Relaxed structures from a DFT study of SiH2OC(CH3)(CHC(CH3)(O)) adsorbed on Si-terminated PtSi(011) (axes b < a < c)

They can include metastable forms and reference structures, such as a clean host or a free molecule. Learned potentials proposed many of the starting structures, and made any amorphous part.

A slab (C5H9O2Pt48Si49), relaxed in rev-vdW-DF2 with the first 48 atoms held:
113
Lattice="13.2958 0 0 -5.9615 11.8844 0 0 0 25" pbc="T T F"
Si 6.135 1.099 6
Si 12.101 1.52 6
Si 1.321 4.07 6
Si 7.286 4.491 6
Si -3.494 7.041 6
Si 2.472 7.462 6
Si 4.988 10.012 6
Si -2.342 10.433 6
Pt 3.877 0.831 6.859
Pt 8.06 2.352 6.859
Pt -0.938 3.802 6.859
Pt 3.245 5.323 6.859
Pt 7.544 6.773 6.859
Pt -1.569 8.294 6.859
Pt 2.729 9.744 6.859
Pt 6.912 11.265 6.859
Pt 10.164 0.376 7.21
Pt 1.167 1.826 7.21
Pt 5.35 3.347 7.21
Pt 9.648 4.797 7.21
Pt 0.535 6.318 7.21
Pt 4.834 7.768 7.21
Pt -4.279 9.289 7.21
Pt 0.019 10.739 7.21
Si 7.906 0.108 8.069
Si 10.422 2.658 8.069
Si 3.091 3.079 8.069
Si 5.607 5.629 8.069
Si -1.723 6.051 8.069
Si 0.793 8.601 8.069
Si 6.758 9.022 8.069
Si -4.021 11.572 8.069
Si 4.608 0.151 9.099
Si 7.124 2.701 9.099
Si -0.206 3.122 9.099
Si 2.31 5.672 9.099
Si 8.275 6.093 9.099
Si -2.505 8.643 9.099
Si 3.461 9.065 9.099
Si 5.977 11.615 9.099
Pt 0.567 0.984 9.958
Pt 4.866 2.433 9.958
Pt 9.049 3.955 9.958
Pt 0.051 5.405 9.958
Pt 4.234 6.926 9.958
Pt 8.533 8.376 9.958
Pt -0.58 9.897 9.958
Pt 3.719 11.347 9.958
Pt 11.189 1.96 10.235
Pt 6.945 0.461 10.265
Pt 2.142 3.437 10.258
Pt 6.355 4.938 10.259
Pt -2.699 6.428 10.264
Pt 1.545 7.907 10.291
Pt 5.804 9.379 10.264
Pt -3.265 10.879 10.264
Si 8.927 1.658 11.04
Si -1.965 4.282 11.046
Si 2.848 1.294 11.121
Si 4.123 4.611 11.124
Si 6.509 7.237 11.125
Si -0.691 7.587 11.126
Si 1.694 10.206 11.139
Si 7.802 10.54 11.12
Si -0.408 1.175 12.267
Si 5.516 1.631 12.284
Si 8.034 4.194 12.289
Si 0.74 4.626 12.29
Si 3.217 7.171 12.305
Si 9.212 7.566 12.286
Si -1.56 10.124 12.3
Si 4.392 10.505 12.301
Pt 10.514 0.945 12.93
Pt 1.545 2.421 13.035
Pt 5.717 3.945 13.042
Pt 10.024 5.346 13.044
Pt -3.89 9.874 13.035
Pt 7.836 1.915 13.126
Pt -1.21 3.366 13.077
Pt 0.899 6.907 13.11
Pt 5.213 8.348 13.065
Pt 0.404 11.334 13.103
Pt 3.581 0.411 13.204
Pt 3.02 4.87 13.213
Pt 7.255 6.364 13.204
Pt -1.793 7.826 13.218
Pt 6.697 10.787 13.206
Pt 2.428 9.365 13.263
Si 9.858 3.065 14.061
Si -1.049 5.648 14.144
Si 2.663 11.708 14.13
Si 1.307 0.152 14.171
Si 3.801 2.705 14.17
Si 4.971 6.09 14.172
Si 7.506 8.65 14.18
Si 0.125 9.075 14.171
O 8.835 0.045 15.781
H -1.083 2.232 15.836
H 11.063 0.883 15.935
C 10.116 2.847 15.997
H 6.21 0.494 16.201
C 11.273 1.895 16.303
C 8.238 1.13 16.434
Si -1.477 5.037 16.415
C 8.806 2.355 16.544
O 10.397 4.161 16.528
C 6.906 0.78 17.01
H -0.322 4.301 17.012
H 8.22 3.112 17.07
H -1.771 6.274 17.19
H 11.408 1.852 17.397
H 6.473 1.621 17.566
H 1.037 11.794 17.678

A slab (C5H9O2Pt48Si49), relaxed in rev-vdW-DF2 with the first 48 atoms held:
113
Lattice="13.2958 0 0 -5.9615 11.8844 0 0 0 25" pbc="T T F"
Si 6.135 1.099 6
Si 12.101 1.52 6
Si 1.321 4.07 6
Si 7.286 4.491 6
Si -3.494 7.041 6
Si 2.472 7.462 6
Si 4.988 10.012 6
Si -2.342 10.433 6
Pt 3.877 0.831 6.859
Pt 8.06 2.352 6.859
Pt -0.938 3.802 6.859
Pt 3.245 5.323 6.859
Pt 7.544 6.773 6.859
Pt -1.569 8.294 6.859
Pt 2.729 9.744 6.859
Pt 6.912 11.265 6.859
Pt 10.164 0.376 7.21
Pt 1.167 1.826 7.21
Pt 5.35 3.347 7.21
Pt 9.648 4.797 7.21
Pt 0.535 6.318 7.21
Pt 4.834 7.768 7.21
Pt -4.279 9.289 7.21
Pt 0.019 10.739 7.21
Si 7.906 0.108 8.069
Si 10.422 2.658 8.069
Si 3.091 3.079 8.069
Si 5.607 5.629 8.069
Si -1.723 6.051 8.069
Si 0.793 8.601 8.069
Si 6.758 9.022 8.069
Si -4.021 11.572 8.069
Si 4.608 0.151 9.099
Si 7.124 2.701 9.099
Si -0.206 3.122 9.099
Si 2.31 5.672 9.099
Si 8.275 6.093 9.099
Si -2.505 8.643 9.099
Si 3.461 9.065 9.099
Si 5.977 11.615 9.099
Pt 0.567 0.984 9.958
Pt 4.866 2.433 9.958
Pt 9.049 3.955 9.958
Pt 0.051 5.405 9.958
Pt 4.234 6.926 9.958
Pt 8.533 8.376 9.958
Pt -0.58 9.897 9.958
Pt 3.719 11.347 9.958
Pt 6.374 4.939 10.234
Pt 6.946 0.453 10.34
Pt 11.168 1.968 10.261
Pt 2.132 3.445 10.271
Pt -2.676 6.413 10.262
Pt 1.539 7.902 10.254
Pt 5.787 9.382 10.271
Pt -3.271 10.873 10.261
Si 2.858 1.298 11.095
Si 8.948 1.627 11.15
Si -1.972 4.27 11.127
Si 4.12 4.634 11.054
Si 6.522 7.246 11.099
Si -0.694 7.584 11.118
Si 1.725 10.193 11.106
Si 7.786 10.55 11.09
Si -0.44 1.23 12.303
Si 5.541 1.656 12.254
Si 8.074 4.197 12.286
Si 0.696 4.601 12.277
Si 3.217 7.175 12.285
Si 9.197 7.603 12.289
Si -1.573 10.154 12.277
Si 4.367 10.544 12.3
Pt 5.722 3.967 12.937
Pt 10.036 5.421 13.045
Pt 0.908 6.909 13.017
Pt 10.542 0.973 13.052
Pt 1.535 2.423 13.055
Pt 3.018 4.875 13.142
Pt 5.184 8.326 13.086
Pt -3.921 9.905 13.066
Pt 7.845 1.927 13.231
Pt -1.239 3.404 13.216
Pt 7.254 6.374 13.176
Pt -1.797 7.873 13.203
Pt 2.393 9.35 13.208
Pt 6.681 10.791 13.17
Pt 3.548 0.446 13.307
Pt 0.338 11.447 13.296
Si 1.274 0.196 14.125
Si 3.854 2.799 14.119
Si 4.982 6.037 14.102
Si 7.49 8.652 14.132
Si 9.787 3.149 14.181
Si -1.008 5.706 14.185
Si 0.166 9.004 14.189
Si 2.686 11.631 14.229
Si -1.125 11.879 15.234
H 0.98 0.281 15.59
O 4.862 5.771 15.756
C 4.436 2.653 15.997
H 7.545 6.04 16.133
H -1.205 10.722 16.175
O 4.898 1.295 16.252
C 5.582 3.55 16.396
C 5.757 4.884 16.356
H 2.377 2.225 16.599
H 2.868 3.937 16.767
C 3.205 2.895 16.878
H 6.383 2.995 16.892
C 6.948 5.57 16.938
H 7.59 4.87 17.487
H 6.628 6.38 17.613
H 3.47 2.717 17.931

A slab (C5H9O2Pt48Si49), relaxed in rev-vdW-DF2 with the first 48 atoms held:
113
Lattice="13.2958 0 0 -5.9615 11.8844 0 0 0 25" pbc="T T F"
Si 6.135 1.099 6
Si 12.101 1.52 6
Si 1.321 4.07 6
Si 7.286 4.491 6
Si -3.494 7.041 6
Si 2.472 7.462 6
Si 4.988 10.012 6
Si -2.342 10.433 6
Pt 3.877 0.831 6.859
Pt 8.06 2.352 6.859
Pt -0.938 3.802 6.859
Pt 3.245 5.323 6.859
Pt 7.544 6.773 6.859
Pt -1.569 8.294 6.859
Pt 2.729 9.744 6.859
Pt 6.912 11.265 6.859
Pt 10.164 0.376 7.21
Pt 1.167 1.826 7.21
Pt 5.35 3.347 7.21
Pt 9.648 4.797 7.21
Pt 0.535 6.318 7.21
Pt 4.834 7.768 7.21
Pt -4.279 9.289 7.21
Pt 0.019 10.739 7.21
Si 7.906 0.108 8.069
Si 10.422 2.658 8.069
Si 3.091 3.079 8.069
Si 5.607 5.629 8.069
Si -1.723 6.051 8.069
Si 0.793 8.601 8.069
Si 6.758 9.022 8.069
Si -4.021 11.572 8.069
Si 4.608 0.151 9.099
Si 7.124 2.701 9.099
Si -0.206 3.122 9.099
Si 2.31 5.672 9.099
Si 8.275 6.093 9.099
Si -2.505 8.643 9.099
Si 3.461 9.065 9.099
Si 5.977 11.615 9.099
Pt 0.567 0.984 9.958
Pt 4.866 2.433 9.958
Pt 9.049 3.955 9.958
Pt 0.051 5.405 9.958
Pt 4.234 6.926 9.958
Pt 8.533 8.376 9.958
Pt -0.58 9.897 9.958
Pt 3.719 11.347 9.958
Pt -3.268 10.883 10.246
Pt 6.955 0.471 10.267
Pt 11.176 1.965 10.26
Pt 2.13 3.445 10.284
Pt 6.361 4.936 10.263
Pt -2.677 6.411 10.261
Pt 1.545 7.909 10.261
Pt 5.805 9.381 10.275
Si 2.849 1.304 11.101
Si 8.941 1.649 11.109
Si -1.972 4.269 11.124
Si 4.132 4.606 11.128
Si 6.525 7.232 11.114
Si -0.683 7.574 11.126
Si 1.697 10.208 11.111
Si 7.773 10.581 11.111
Si -0.437 1.215 12.29
Si 5.545 1.657 12.279
Si 8.062 4.198 12.293
Si 0.728 4.582 12.301
Si 3.238 7.128 12.291
Si 9.212 7.575 12.296
Si -1.573 10.121 12.279
Si 4.387 10.52 12.258
Pt 10.531 0.954 13.009
Pt 5.748 3.959 13.042
Pt 0.916 6.906 13.037
Pt -3.928 9.903 12.963
Pt 0.402 11.339 13.029
Pt 1.531 2.362 13.12
Pt 10.031 5.398 13.061
Pt 5.217 8.334 13.058
Pt 3.607 0.426 13.16
Pt 7.846 1.897 13.196
Pt -1.242 3.385 13.203
Pt 3.018 4.829 13.209
Pt 7.259 6.389 13.222
Pt -1.786 7.839 13.209
Pt 2.439 9.309 13.181
Pt 6.658 10.842 13.347
Si 7.531 8.701 14.145
Si 2.649 11.608 14.102
Si 1.368 0.104 14.158
Si 3.85 2.7 14.174
Si 9.781 3.131 14.183
Si -0.985 5.681 14.161
Si 4.959 6.09 14.156
Si 0.165 9.071 14.171
Si 5.86 10.94 15.634
H 4.393 10.615 15.738
O -4.527 11.803 15.829
H -1.831 11.55 15.951
C 7.713 8.912 16.116
H 12.012 0.385 16.287
C -3.776 10.753 16.348
C -4.224 9.481 16.422
H 8.282 6.846 16.505
O 6.663 9.78 16.532
H 6.526 7.16 16.603
C 7.521 7.574 16.824
H -3.505 8.759 16.818
C -2.425 11.182 16.81
H -1.88 10.361 17.29
H 3.445 0.139 17.515
H 7.603 7.722 17.913

A slab (C5H9O2Pt48Si49), relaxed in rev-vdW-DF2 with the first 48 atoms held:
113
Lattice="13.2958 0 0 -5.9615 11.8844 0 0 0 25" pbc="T T F"
Si 6.135 1.099 6
Si 12.101 1.52 6
Si 1.321 4.07 6
Si 7.286 4.491 6
Si -3.494 7.041 6
Si 2.472 7.462 6
Si 4.988 10.012 6
Si -2.342 10.433 6
Pt 3.877 0.831 6.859
Pt 8.06 2.352 6.859
Pt -0.938 3.802 6.859
Pt 3.245 5.323 6.859
Pt 7.544 6.773 6.859
Pt -1.569 8.294 6.859
Pt 2.729 9.744 6.859
Pt 6.912 11.265 6.859
Pt 10.164 0.376 7.21
Pt 1.167 1.826 7.21
Pt 5.35 3.347 7.21
Pt 9.648 4.797 7.21
Pt 0.535 6.318 7.21
Pt 4.834 7.768 7.21
Pt -4.279 9.289 7.21
Pt 0.019 10.739 7.21
Si 7.906 0.108 8.069
Si 10.422 2.658 8.069
Si 3.091 3.079 8.069
Si 5.607 5.629 8.069
Si -1.723 6.051 8.069
Si 0.793 8.601 8.069
Si 6.758 9.022 8.069
Si -4.021 11.572 8.069
Si 4.608 0.151 9.099
Si 7.124 2.701 9.099
Si -0.206 3.122 9.099
Si 2.31 5.672 9.099
Si 8.275 6.093 9.099
Si -2.505 8.643 9.099
Si 3.461 9.065 9.099
Si 5.977 11.615 9.099
Pt 0.567 0.984 9.958
Pt 4.866 2.433 9.958
Pt 9.049 3.955 9.958
Pt 0.051 5.405 9.958
Pt 4.234 6.926 9.958
Pt 8.533 8.376 9.958
Pt -0.58 9.897 9.958
Pt 3.719 11.347 9.958
Pt 11.172 1.96 10.246
Pt 6.957 0.469 10.251
Pt 2.118 3.438 10.341
Pt 6.355 4.941 10.273
Pt -2.666 6.407 10.277
Pt 1.547 7.913 10.266
Pt 5.803 9.39 10.265
Pt -3.273 10.866 10.251
Si 2.887 1.287 11.013
Si 8.939 1.649 11.113
Si 4.123 4.628 11.126
Si 6.508 7.251 11.123
Si -0.686 7.587 11.119
Si 1.704 10.213 11.12
Si 7.786 10.558 11.117
Si -1.967 4.255 11.161
Si -0.459 1.262 12.285
Si 5.555 1.655 12.267
Si 8.035 4.228 12.277
Si 0.708 4.677 12.264
Si 3.252 7.208 12.294
Si 9.174 7.61 12.286
Si -1.568 10.148 12.264
Si 4.387 10.589 12.294
Pt 10.516 1.018 13.028
Pt 0.92 6.962 13.036
Pt 5.221 8.418 13.048
Pt 0.411 11.359 13.025
Pt 3.582 0.443 13.09
Pt 5.7 3.953 13.081
Pt 10.004 5.447 13.074
Pt -3.919 9.914 13.061
Pt 7.826 1.93 13.198
Pt 1.528 2.514 13.167
Pt 3.039 4.935 13.226
Pt 7.226 6.381 13.21
Pt -1.823 7.899 13.182
Pt 2.435 9.362 13.213
Pt 6.702 10.864 13.219
Pt -1.28 3.468 13.311
Si 1.37 0.166 14.127
Si 3.815 2.715 14.075
Si 9.672 3.218 14.192
Si -1.014 5.849 14.194
Si 4.966 6.159 14.187
Si 7.483 8.683 14.155
Si 0.147 9.114 14.185
Si 2.669 11.654 14.162
H -0.891 2.974 15.178
Si 0.684 2.998 15.322
O 3.86 2.473 15.734
H 6.09 1.026 15.947
H 0.954 4.308 15.971
C 1.504 0.488 16.074
C 3.986 1.208 16.288
C 2.963 0.328 16.399
O 1.057 1.814 16.407
H -5.011 10.345 16.637
H 6.926 11.499 16.606
C 5.368 0.94 16.779
H -2.728 11.24 16.818
C -5.307 11.381 16.861
H -0.507 11.826 17.225
H 5.649 1.699 17.528
H -5.175 11.558 17.94

A slab (C5H9O2Pt48Si49), relaxed in rev-vdW-DF2 with the first 48 atoms held:
113
Lattice="13.2958 0 0 -5.9615 11.8844 0 0 0 25" pbc="T T F"
Si 6.135 1.099 6
Si 12.101 1.52 6
Si 1.321 4.07 6
Si 7.286 4.491 6
Si -3.494 7.041 6
Si 2.472 7.462 6
Si 4.988 10.012 6
Si -2.342 10.433 6
Pt 3.877 0.831 6.859
Pt 8.06 2.352 6.859
Pt -0.938 3.802 6.859
Pt 3.245 5.323 6.859
Pt 7.544 6.773 6.859
Pt -1.569 8.294 6.859
Pt 2.729 9.744 6.859
Pt 6.912 11.265 6.859
Pt 10.164 0.376 7.21
Pt 1.167 1.826 7.21
Pt 5.35 3.347 7.21
Pt 9.648 4.797 7.21
Pt 0.535 6.318 7.21
Pt 4.834 7.768 7.21
Pt -4.279 9.289 7.21
Pt 0.019 10.739 7.21
Si 7.906 0.108 8.069
Si 10.422 2.658 8.069
Si 3.091 3.079 8.069
Si 5.607 5.629 8.069
Si -1.723 6.051 8.069
Si 0.793 8.601 8.069
Si 6.758 9.022 8.069
Si -4.021 11.572 8.069
Si 4.608 0.151 9.099
Si 7.124 2.701 9.099
Si -0.206 3.122 9.099
Si 2.31 5.672 9.099
Si 8.275 6.093 9.099
Si -2.505 8.643 9.099
Si 3.461 9.065 9.099
Si 5.977 11.615 9.099
Pt 0.567 0.984 9.958
Pt 4.866 2.433 9.958
Pt 9.049 3.955 9.958
Pt 0.051 5.405 9.958
Pt 4.234 6.926 9.958
Pt 8.533 8.376 9.958
Pt -0.58 9.897 9.958
Pt 3.719 11.347 9.958
Pt 6.359 4.943 10.25
Pt 1.549 7.913 10.24
Pt 6.952 0.469 10.259
Pt 11.177 1.965 10.261
Pt 2.136 3.436 10.278
Pt -2.675 6.411 10.264
Pt 5.802 9.386 10.282
Pt -3.269 10.875 10.259
Si 2.855 1.284 11.11
Si 8.951 1.63 11.117
Si -1.966 4.265 11.117
Si 4.096 4.647 11.125
Si 6.512 7.244 11.119
Si -0.691 7.592 11.105
Si 1.702 10.209 11.115
Si 7.799 10.55 11.128
Si -0.419 1.192 12.298
Si 5.558 1.624 12.284
Si 8.046 4.179 12.275
Si 0.717 4.575 12.274
Si 3.252 7.142 12.309
Si 9.201 7.59 12.279
Si -1.57 10.136 12.293
Si 4.403 10.524 12.299
Pt 0.891 6.909 12.944
Pt 10.55 0.959 13.042
Pt 5.697 3.954 12.955
Pt 10.019 5.395 13.024
Pt -3.882 9.893 13.041
Pt 1.564 2.391 13.076
Pt 5.206 8.318 13.115
Pt 0.408 11.331 13.05
Pt 3.595 0.446 13.218
Pt 7.855 1.887 13.197
Pt -1.225 3.367 13.188
Pt 7.258 6.362 13.19
Pt -1.792 7.835 13.2
Pt 2.433 9.323 13.193
Pt 6.694 10.78 13.215
Pt 2.977 4.907 13.377
Si 3.862 2.768 14.11
Si -1.037 5.668 14.127
Si 1.302 0.145 14.161
Si 9.794 3.135 14.161
Si 5.034 6.025 14.223
Si 7.513 8.637 14.161
Si 0.156 9.062 14.155
Si 2.693 11.608 14.159
Si 2.241 5.199 15.687
O 4.16 2.736 15.757
H 1.289 6.337 15.899
H 6.4 1.322 15.95
C 4.934 5.714 16.185
C 5.36 3.158 16.311
H 1.584 3.988 16.264
C 5.719 4.456 16.441
O 3.582 5.581 16.597
H 6.592 7.045 16.664
H 4.982 7.817 16.723
C 6.188 2.012 16.786
H 6.72 4.615 16.852
C 5.538 6.894 16.942
H 7.136 2.348 17.222
H 5.626 1.437 17.539
H 5.485 6.696 18.024
